Relaxed surfaces of Ca2AsI (R-3m)

Miller indices refer to the conventional cell with roughly a = 4.4 Å, c = 22.3 Å. A slab's termination, or an adsorbate's site, needn't be the most stable one. Unless it was free, the lattice is the bulk crystal's, which may come from another functional.

A (0001) slab (4 As, 8 Ca and 4 I atoms), relaxed in r2SCAN+rVV10:
16
Lattice="4.3608 0 0 0 7.5532 0 0 0 29.7976" pbc="T T F"
I 0 0.167 7.634
Ca 2.18 6.468 9.664
Ca 0 2.391 9.856
As 0 5.041 11.074
As 2.18 1.272 11.322
Ca 2.18 3.836 12.6
Ca 0 7.514 12.675
I 0 2.518 14.899
I 2.18 6.294 14.899
Ca 0 5.075 17.123
Ca 2.18 1.199 17.197
As 2.18 3.764 18.475
As 0 7.547 18.723
Ca 0 2.644 19.942
Ca 2.18 6.12 20.134
I 0 4.868 22.163

A (0001) slab with I beyond the crystal's formula (2 As, 4 Ca and 3 I atoms, net moment 0.7 μB), relaxed in r2SCAN+rVV10:
9
Lattice="4.3608 0 0 -2.1804 3.7766 0 0 0 29.7976" pbc="T T F"
I 0 0 7.556
Ca 0 2.518 9.379
As 2.18 1.259 11.177
Ca 0 0 12.64
I 0 2.518 14.899
Ca 2.18 1.259 17.158
As 0 0 18.62
Ca 0 2.518 20.418
I 2.18 1.259 22.241

A (0001) slab with Ca2I2 beyond the crystal's formula (2 As, 6 Ca and 4 I atoms), relaxed in r2SCAN+rVV10:
12
Lattice="4.3608 0 0 0 7.5532 0 0 0 26.9148" pbc="T T F"
Ca 0 0.228 7.83
I 2.18 6.285 9.714
I 0 2.554 9.782
Ca 2.18 1.287 11.984
Ca 0 5.012 12.045
As 0 0.001 13.425
As 2.18 3.775 13.49
Ca 0 2.489 14.93
Ca 2.18 6.318 14.87
I 2.18 1.222 17.133
I 0 5.045 17.201
Ca 2.18 3.548 19.085

A (0001) slab with Ca2I2 beyond the crystal's formula (2 As, 6 Ca and 4 I atoms, net moment 2 μB), relaxed in r2SCAN+rVV10:
12
Lattice="4.3608 0 0 0 7.5532 0 0 0 26.9148" pbc="T T F"
Ca 0 0.171 7.896
I 2.18 6.273 9.723
I 0 2.563 9.781
Ca 2.18 1.3 11.978
Ca 0 4.998 12.054
As 0 0.002 13.411
As 2.18 3.775 13.504
Ca 0 2.476 14.937
Ca 2.18 6.331 14.86
I 2.18 1.214 17.134
I 0 5.057 17.192
Ca 2.18 3.605 19.019

A (0001) slab with AsCa2 beyond the crystal's formula (2 As, 4 Ca and 1 I atoms, net moment 1 μB), relaxed in r2SCAN+rVV10:
7
Lattice="4.3608 0 0 -2.1804 3.7766 0 0 0 25.2915" pbc="T T F"
Ca 0 0 7.506
As 0 2.518 8.948
Ca 2.18 1.259 10.403
I 0 0 12.646
Ca 0 2.518 14.889
As 2.18 1.259 16.344
Ca 0 0 17.785
